Relaxed surfaces of Sm2O3 (Ia-3)

Miller indices refer to the conventional cell with roughly a = 10.9 Å. A slab's termination, or an adsorbate's site, needn't be the most stable one. Unless it was free, the lattice is the bulk crystal's, which may come from another functional.

A (111) slab (72 O and 48 Sm atoms), relaxed in r2SCAN:
120
Lattice="15.4632 0 0 7.7316 13.3915 0 0 0 23.9188" pbc="T T F"
O 5.875 3.385 7.84
O 9.594 3.395 7.84
O 7.726 6.611 7.84
O 7.951 0.04 8.156
O 3.791 6.486 8.156
O 11.453 6.866 8.156
O 17.509 3.603 8.3
O 15.644 6.763 8.311
O 9.83 9.819 8.3
O 13.498 9.853 8.311
O 17.247 10.166 8.311
O 19.052 13.361 8.3
Sm 7.732 4.464 8.589
Sm 6.136 1.326 8.731
Sm 11.247 4.651 8.731
Sm 5.812 7.414 8.731
Sm 13.519 7.571 8.67
Sm 17.61 7.922 8.67
Sm 15.261 11.29 8.67
Sm 9.665 1.391 8.891
Sm 4.104 4.326 8.891
Sm 15.563 4.539 8.89
Sm 9.426 7.675 8.891
Sm 11.613 11.035 8.89
Sm 19.214 11.209 8.89
Sm 13.216 0.932 9.097
Sm 1.931 1.48 9.097
Sm 8.048 10.979 9.097
O 15.16 2.177 9.239
O 21.461 12.041 9.239
O 9.769 12.565 9.239
O 13.411 5.248 9.539
O 19.676 8.99 9.539
O 13.303 12.545 9.539
O 4.09 1.954 9.672
O 11.726 2.566 9.672
O 7.378 8.872 9.672
O 7.641 2.399 9.957
O 9.566 5.418 9.957
O 5.989 5.575 9.957
O 17.257 7.807 10.904
O 13.595 7.935 10.904
O 15.537 11.042 10.904
O 15.803 4.521 11.12
O 11.477 10.837 11.12
O 19.109 11.425 11.12
O 13.424 0.848 11.338
O 9.822 0.87 11.265
O 1.754 1.342 11.338
O 3.574 4.45 11.265
O 9.799 8.071 11.265
O 8.017 11.202 11.338
Sm 15.153 2.363 11.762
Sm 13.771 5.678 11.756
Sm 19.124 9.087 11.756
Sm 21.303 11.942 11.762
Sm 13.495 12.018 11.756
Sm 9.933 12.478 11.762
Sm 3.866 2.232 11.959
Sm 11.597 2.232 11.959
Sm 7.732 8.928 11.959
Sm 15.463 8.928 11.959
Sm 8.041 2.101 12.156
Sm 5.53 5.377 12.156
Sm 17.432 5.837 12.163
Sm 9.623 5.914 12.156
Sm 11.803 8.768 12.163
Sm 17.155 12.177 12.163
O 5.978 3.122 12.581
O 9.771 3.616 12.581
O 7.446 6.654 12.581
O 4.158 0.013 12.653
O 13.373 3.594 12.653
O 5.664 9.784 12.653
O 11.817 6.43 12.798
O 19.449 7.019 12.798
O 15.123 13.334 12.798
O 15.389 6.814 13.015
O 17.331 9.921 13.015
O 13.669 10.049 13.015
O 15.554 2.065 13.962
O 9.475 12.28 13.962
O 21.361 12.438 13.962
O 11.469 1.898 14.247
O 3.641 2.51 14.247
O 8.085 8.983 14.247
O 17.623 5.31 14.38
O 11.251 8.866 14.38
O 17.516 12.607 14.38
O 8.035 2.286 14.68
O 5.694 5.29 14.68
O 9.466 5.815 14.68
Sm 5.801 2.983 14.821
Sm 9.979 3.532 14.821
Sm 7.415 6.876 14.821
Sm 3.628 0.138 15.027
Sm 13.53 3.073 15.027
Sm 11.713 6.647 15.029
Sm 19.314 6.82 15.029
Sm 6.037 10.181 15.027
Sm 15.363 13.316 15.029
Sm 17.059 3.138 15.188
Sm 15.666 6.566 15.248
Sm 13.316 9.934 15.248
Sm 17.408 10.284 15.248
Sm 9.651 10.441 15.188
Sm 19.68 13.204 15.188
Sm 0 0 15.33
O 5.686 0.86 15.619
O 11.875 4.494 15.619
O 13.679 7.689 15.608
O 5.634 8.037 15.619
O 17.428 8.002 15.608
O 15.282 11.092 15.608
O 15.244 4.424 15.763
O 19.473 10.99 15.763
O 11.673 11.369 15.763
O 1.857 1.079 16.079
O 13.601 1.069 16.079
O 7.737 11.244 16.079

A (111) slab with OH added as an adsorbate (1 H, 73 O and 48 Sm atoms, net moment 0.9 μB), relaxed in r2SCAN with the first 77 atoms held:
122
Lattice="15.4632 0 0 7.7316 13.3915 0 0 0 23.9188" pbc="T T F"
O 5.875 3.385 6.59
O 9.594 3.395 6.59
O 7.726 6.611 6.59
O 7.951 0.04 6.906
O 3.791 6.486 6.906
O 11.453 6.866 6.906
O 17.509 3.603 7.05
O 9.83 9.819 7.05
O 19.052 13.361 7.05
O 15.644 6.763 7.061
O 13.498 9.853 7.061
O 17.247 10.166 7.061
Sm 7.732 4.464 7.339
Sm 13.519 7.571 7.42
Sm 17.61 7.922 7.42
Sm 15.261 11.29 7.42
Sm 6.136 1.326 7.481
Sm 11.247 4.651 7.481
Sm 5.812 7.414 7.481
Sm 9.665 1.391 7.641
Sm 4.104 4.326 7.641
Sm 15.563 4.539 7.64
Sm 9.426 7.675 7.641
Sm 11.613 11.035 7.64
Sm 19.214 11.209 7.64
Sm 13.216 0.932 7.847
Sm 1.931 1.48 7.847
Sm 8.048 10.979 7.847
O 15.16 2.177 7.989
O 21.461 12.041 7.989
O 9.769 12.565 7.989
O 13.411 5.248 8.289
O 19.676 8.99 8.289
O 13.303 12.545 8.289
O 4.09 1.954 8.422
O 11.726 2.566 8.422
O 7.378 8.872 8.422
O 7.641 2.399 8.707
O 9.566 5.418 8.707
O 5.989 5.575 8.707
O 17.257 7.807 9.654
O 13.595 7.935 9.654
O 15.537 11.042 9.654
O 15.803 4.521 9.87
O 11.477 10.837 9.87
O 19.109 11.425 9.87
O 9.822 0.87 10.015
O 3.574 4.45 10.015
O 9.799 8.071 10.015
O 13.424 0.848 10.088
O 1.754 1.342 10.088
O 8.017 11.202 10.088
Sm 15.153 2.363 10.512
Sm 13.771 5.678 10.506
Sm 19.124 9.087 10.506
Sm 21.303 11.942 10.512
Sm 13.495 12.018 10.506
Sm 9.933 12.478 10.512
Sm 3.866 2.232 10.709
Sm 11.597 2.232 10.709
Sm 7.732 8.928 10.709
Sm 15.463 8.928 10.709
Sm 8.041 2.101 10.906
Sm 5.53 5.377 10.906
Sm 17.432 5.837 10.913
Sm 9.623 5.914 10.906
Sm 11.803 8.768 10.913
Sm 17.155 12.177 10.913
O 5.978 3.122 11.331
O 9.771 3.616 11.331
O 7.446 6.654 11.331
O 4.158 0.013 11.403
O 13.373 3.594 11.403
O 5.664 9.784 11.403
O 11.817 6.43 11.548
O 19.449 7.019 11.548
O 15.123 13.334 11.548
O 15.384 6.818 11.766
O 17.33 9.914 11.766
O 13.676 10.051 11.765
O 15.548 2.061 12.714
O 9.473 12.288 12.714
O 21.367 12.435 12.714
O 11.441 1.902 13.03
O 3.658 2.531 13.029
O 8.096 8.959 13.03
O 17.593 5.315 13.136
O 11.269 8.891 13.136
O 17.528 12.579 13.136
O 8.071 2.159 13.286
O 5.564 5.321 13.287
O 9.559 5.915 13.282
Sm 5.95 3.06 13.633
Sm 9.835 3.625 13.635
Sm 7.407 6.706 13.636
Sm 3.653 0.18 13.768
Sm 13.481 3.075 13.768
Sm 11.709 6.646 13.759
Sm 19.316 6.817 13.759
Sm 6.06 10.138 13.767
Sm 15.364 13.32 13.76
Sm 17.06 3.141 13.932
Sm 9.654 10.439 13.933
Sm 19.676 13.204 13.933
Sm 15.655 6.576 13.998
Sm 13.331 9.939 13.998
Sm 17.405 10.269 13.998
Sm 0 0.001 14.065
O 5.706 0.9 14.378
O 11.829 4.491 14.377
O 13.688 7.708 14.362
O 5.659 8 14.376
O 17.409 8 14.363
O 15.295 11.076 14.362
O 15.219 4.423 14.499
O 19.487 10.97 14.5
O 11.683 11.391 14.5
O 1.856 1.087 14.825
O 13.594 1.065 14.825
O 7.744 11.241 14.825
O 7.739 4.469 14.903
H 7.736 4.466 15.864

A (111) slab with OH added as an adsorbate (1 H, 73 O and 48 Sm atoms), relaxed in r2SCAN with the first 77 atoms held:
122
Lattice="15.4632 0 0 7.7316 13.3915 0 0 0 23.9188" pbc="T T F"
O 5.875 3.385 6.59
O 9.594 3.395 6.59
O 7.726 6.611 6.59
O 7.951 0.04 6.906
O 3.791 6.486 6.906
O 11.453 6.866 6.906
O 17.509 3.603 7.05
O 9.83 9.819 7.05
O 19.052 13.361 7.05
O 15.644 6.763 7.061
O 13.498 9.853 7.061
O 17.247 10.166 7.061
Sm 7.732 4.464 7.339
Sm 13.519 7.571 7.42
Sm 17.61 7.922 7.42
Sm 15.261 11.29 7.42
Sm 6.136 1.326 7.481
Sm 11.247 4.651 7.481
Sm 5.812 7.414 7.481
Sm 9.665 1.391 7.641
Sm 4.104 4.326 7.641
Sm 15.563 4.539 7.64
Sm 9.426 7.675 7.641
Sm 11.613 11.035 7.64
Sm 19.214 11.209 7.64
Sm 13.216 0.932 7.847
Sm 1.931 1.48 7.847
Sm 8.048 10.979 7.847
O 15.16 2.177 7.989
O 21.461 12.041 7.989
O 9.769 12.565 7.989
O 13.411 5.248 8.289
O 19.676 8.99 8.289
O 13.303 12.545 8.289
O 4.09 1.954 8.422
O 11.726 2.566 8.422
O 7.378 8.872 8.422
O 7.641 2.399 8.707
O 9.566 5.418 8.707
O 5.989 5.575 8.707
O 17.257 7.807 9.654
O 13.595 7.935 9.654
O 15.537 11.042 9.654
O 15.803 4.521 9.87
O 11.477 10.837 9.87
O 19.109 11.425 9.87
O 9.822 0.87 10.015
O 3.574 4.45 10.015
O 9.799 8.071 10.015
O 13.424 0.848 10.088
O 1.754 1.342 10.088
O 8.017 11.202 10.088
Sm 15.153 2.363 10.512
Sm 13.771 5.678 10.506
Sm 19.124 9.087 10.506
Sm 21.303 11.942 10.512
Sm 13.495 12.018 10.506
Sm 9.933 12.478 10.512
Sm 3.866 2.232 10.709
Sm 11.597 2.232 10.709
Sm 7.732 8.928 10.709
Sm 15.463 8.928 10.709
Sm 8.041 2.101 10.906
Sm 5.53 5.377 10.906
Sm 17.432 5.837 10.913
Sm 9.623 5.914 10.906
Sm 11.803 8.768 10.913
Sm 17.155 12.177 10.913
O 5.978 3.122 11.331
O 9.771 3.616 11.331
O 7.446 6.654 11.331
O 4.158 0.013 11.403
O 13.373 3.594 11.403
O 5.664 9.784 11.403
O 11.817 6.43 11.548
O 19.449 7.019 11.548
O 15.123 13.334 11.548
O 15.392 6.805 11.765
O 17.328 9.883 11.762
O 13.666 10.038 11.764
O 15.56 2.065 12.71
O 9.48 12.268 12.711
O 21.312 12.442 12.747
O 11.538 1.886 12.947
O 3.628 2.494 13
O 8.086 8.99 13.001
O 17.628 5.298 13.135
O 11.239 8.868 13.133
O 17.56 12.519 13.061
O 7.957 2.362 13.284
O 5.684 5.305 13.435
O 9.456 5.787 13.475
Sm 5.804 2.991 13.562
Sm 7.426 6.869 13.573
Sm 9.986 3.385 13.653
Sm 3.668 0.131 13.768
Sm 13.533 3.074 13.752
Sm 11.682 6.627 13.777
Sm 19.312 6.819 13.776
Sm 6.007 10.22 13.766
Sm 7.822 0.048 13.892
Sm 17.063 3.128 13.947
Sm 9.654 10.437 13.947
Sm 15.653 6.57 13.998
Sm 13.35 9.958 13.996
Sm 17.393 10.281 13.99
Sm 23.161 13.382 14.041
Sm 19.521 13.292 14.102
O 13.673 7.7 14.345
O 5.735 0.859 14.365
O 11.884 4.481 14.357
O 17.417 7.987 14.361
O 5.627 8.054 14.352
O 15.307 11.133 14.361
O 15.254 4.423 14.511
O 11.676 11.364 14.517
O 19.452 11.004 14.554
O 1.859 1.06 14.811
O 13.607 1.087 14.838
O 7.732 11.245 14.826
O 9.781 1.1 15.144
H 9.733 1.204 16.098

A (111) slab with OH added as an adsorbate (1 H, 73 O and 48 Sm atoms, net moment 1 μB), relaxed in r2SCAN with the first 77 atoms held:
122
Lattice="15.4632 0 0 7.7316 13.3915 0 0 0 23.9188" pbc="T T F"
O 5.875 3.385 6.59
O 9.594 3.395 6.59
O 7.726 6.611 6.59
O 7.951 0.04 6.906
O 3.791 6.486 6.906
O 11.453 6.866 6.906
O 17.509 3.603 7.05
O 9.83 9.819 7.05
O 19.052 13.361 7.05
O 15.644 6.763 7.061
O 13.498 9.853 7.061
O 17.247 10.166 7.061
Sm 7.732 4.464 7.339
Sm 13.519 7.571 7.42
Sm 17.61 7.922 7.42
Sm 15.261 11.29 7.42
Sm 6.136 1.326 7.481
Sm 11.247 4.651 7.481
Sm 5.812 7.414 7.481
Sm 9.665 1.391 7.641
Sm 4.104 4.326 7.641
Sm 15.563 4.539 7.64
Sm 9.426 7.675 7.641
Sm 11.613 11.035 7.64
Sm 19.214 11.209 7.64
Sm 13.216 0.932 7.847
Sm 1.931 1.48 7.847
Sm 8.048 10.979 7.847
O 15.16 2.177 7.989
O 21.461 12.041 7.989
O 9.769 12.565 7.989
O 13.411 5.248 8.289
O 19.676 8.99 8.289
O 13.303 12.545 8.289
O 4.09 1.954 8.422
O 11.726 2.566 8.422
O 7.378 8.872 8.422
O 7.641 2.399 8.707
O 9.566 5.418 8.707
O 5.989 5.575 8.707
O 17.257 7.807 9.654
O 13.595 7.935 9.654
O 15.537 11.042 9.654
O 15.803 4.521 9.87
O 11.477 10.837 9.87
O 19.109 11.425 9.87
O 9.822 0.87 10.015
O 3.574 4.45 10.015
O 9.799 8.071 10.015
O 13.424 0.848 10.088
O 1.754 1.342 10.088
O 8.017 11.202 10.088
Sm 15.153 2.363 10.512
Sm 13.771 5.678 10.506
Sm 19.124 9.087 10.506
Sm 21.303 11.942 10.512
Sm 13.495 12.018 10.506
Sm 9.933 12.478 10.512
Sm 3.866 2.232 10.709
Sm 11.597 2.232 10.709
Sm 7.732 8.928 10.709
Sm 15.463 8.928 10.709
Sm 8.041 2.101 10.906
Sm 5.53 5.377 10.906
Sm 17.432 5.837 10.913
Sm 9.623 5.914 10.906
Sm 11.803 8.768 10.913
Sm 17.155 12.177 10.913
O 5.978 3.122 11.331
O 9.771 3.616 11.331
O 7.446 6.654 11.331
O 4.158 0.013 11.403
O 13.373 3.594 11.403
O 5.664 9.784 11.403
O 11.817 6.43 11.548
O 19.449 7.019 11.548
O 15.123 13.334 11.548
O 15.428 6.794 11.777
O 17.332 9.914 11.773
O 13.671 10.064 11.771
O 15.552 2.07 12.715
O 9.451 12.289 12.709
O 21.344 12.44 12.713
O 11.47 1.903 13
O 3.644 2.518 12.996
O 8.07 8.989 13.003
O 17.642 5.299 13.134
O 11.199 8.912 13.071
O 17.502 12.597 13.138
O 8.038 2.281 13.432
O 5.703 5.293 13.433
O 9.452 5.81 13.428
Sm 5.81 2.982 13.572
Sm 9.983 3.529 13.57
Sm 7.421 6.886 13.572
Sm 3.62 0.149 13.76
Sm 13.526 3.088 13.783
Sm 11.609 6.688 13.828
Sm 19.361 6.827 13.782
O 13.808 7.622 13.818
Sm 6.029 10.187 13.778
Sm 15.348 13.301 13.78
Sm 17.069 3.099 13.949
Sm 9.643 10.445 13.949
Sm 19.668 13.206 13.943
Sm 15.818 6.469 13.986
Sm 13.24 9.958 14.041
Sm 17.392 10.279 14.004
Sm 23.18 13.387 14.077
O 5.681 0.866 14.367
O 11.872 4.52 14.369
O 5.646 8.041 14.389
O 17.473 7.983 14.398
O 15.256 11.078 14.383
O 19.456 10.988 14.513
O 11.648 11.419 14.484
O 15.281 4.389 14.573
O 1.848 1.065 14.837
O 13.588 1.08 14.824
O 7.713 11.251 14.831
O 12.361 8.212 15.576
H 12.809 7.911 16.372

A (111) slab (72 O and 48 Sm atoms), relaxed in HSE06+D4 with the first 77 atoms held:
120
Lattice="15.4632 0 0 7.7316 13.3915 0 0 0 23.9188" pbc="T T F"
O 5.875 3.385 6.59
O 9.594 3.395 6.59
O 7.726 6.611 6.59
O 7.951 0.04 6.906
O 3.791 6.486 6.906
O 11.453 6.866 6.906
O 17.509 3.603 7.05
O 9.83 9.819 7.05
O 19.052 13.361 7.05
O 15.644 6.763 7.061
O 13.498 9.853 7.061
O 17.247 10.166 7.061
Sm 7.732 4.464 7.339
Sm 13.519 7.571 7.42
Sm 17.61 7.922 7.42
Sm 15.261 11.29 7.42
Sm 6.136 1.326 7.481
Sm 11.247 4.651 7.481
Sm 5.812 7.414 7.481
Sm 9.665 1.391 7.641
Sm 4.104 4.326 7.641
Sm 15.563 4.539 7.64
Sm 9.426 7.675 7.641
Sm 11.613 11.035 7.64
Sm 19.214 11.209 7.64
Sm 13.216 0.932 7.847
Sm 1.931 1.48 7.847
Sm 8.048 10.979 7.847
O 15.16 2.177 7.989
O 21.461 12.041 7.989
O 9.769 12.565 7.989
O 13.411 5.248 8.289
O 19.676 8.99 8.289
O 13.303 12.545 8.289
O 4.09 1.954 8.422
O 11.726 2.566 8.422
O 7.378 8.872 8.422
O 7.641 2.399 8.707
O 9.566 5.418 8.707
O 5.989 5.575 8.707
O 17.257 7.807 9.654
O 13.595 7.935 9.654
O 15.537 11.042 9.654
O 15.803 4.521 9.87
O 11.477 10.837 9.87
O 19.109 11.425 9.87
O 9.822 0.87 10.015
O 3.574 4.45 10.015
O 9.799 8.071 10.015
O 13.424 0.848 10.088
O 1.754 1.342 10.088
O 8.017 11.202 10.088
Sm 15.153 2.363 10.512
Sm 13.771 5.678 10.506
Sm 19.124 9.087 10.506
Sm 21.303 11.942 10.512
Sm 13.495 12.018 10.506
Sm 9.933 12.478 10.512
Sm 3.866 2.232 10.709
Sm 11.597 2.232 10.709
Sm 7.732 8.928 10.709
Sm 15.463 8.928 10.709
Sm 8.041 2.101 10.906
Sm 5.53 5.377 10.906
Sm 17.432 5.837 10.913
Sm 9.623 5.914 10.906
Sm 11.803 8.768 10.913
Sm 17.155 12.177 10.913
O 5.978 3.122 11.331
O 9.771 3.616 11.331
O 7.446 6.654 11.331
O 4.158 0.013 11.403
O 13.373 3.594 11.403
O 5.664 9.784 11.403
O 11.817 6.43 11.548
O 19.449 7.019 11.548
O 15.123 13.334 11.548
O 15.394 6.811 11.747
O 17.331 9.925 11.747
O 13.665 10.046 11.747
O 15.547 2.064 12.693
O 9.477 12.288 12.693
O 21.366 12.432 12.693
O 11.465 1.897 12.983
O 3.642 2.514 12.983
O 8.087 8.98 12.983
O 17.625 5.311 13.119
O 11.25 8.864 13.119
O 17.514 12.608 13.119
O 8.036 2.289 13.417
O 5.696 5.287 13.417
O 9.462 5.815 13.417
Sm 5.801 2.98 13.553
Sm 9.982 3.533 13.553
Sm 7.412 6.878 13.553
Sm 3.626 0.142 13.754
Sm 13.527 3.069 13.754
Sm 11.712 6.648 13.761
Sm 19.313 6.819 13.761
Sm 6.041 10.18 13.754
Sm 15.364 13.316 13.761
Sm 17.054 3.135 13.901
Sm 9.652 10.447 13.901
Sm 19.684 13.201 13.901
Sm 0 0 14.043
Sm 15.668 6.563 13.969
Sm 13.313 9.933 13.969
Sm 17.409 10.287 13.969
O 5.688 0.86 14.333
O 11.875 4.496 14.333
O 13.683 7.69 14.313
O 5.632 8.036 14.333
O 17.426 8.005 14.313
O 15.281 11.089 14.313
O 15.244 4.424 14.464
O 19.473 10.99 14.464
O 11.672 11.369 14.464
O 1.851 1.083 14.787
O 13.6 1.061 14.787
O 7.744 11.247 14.787
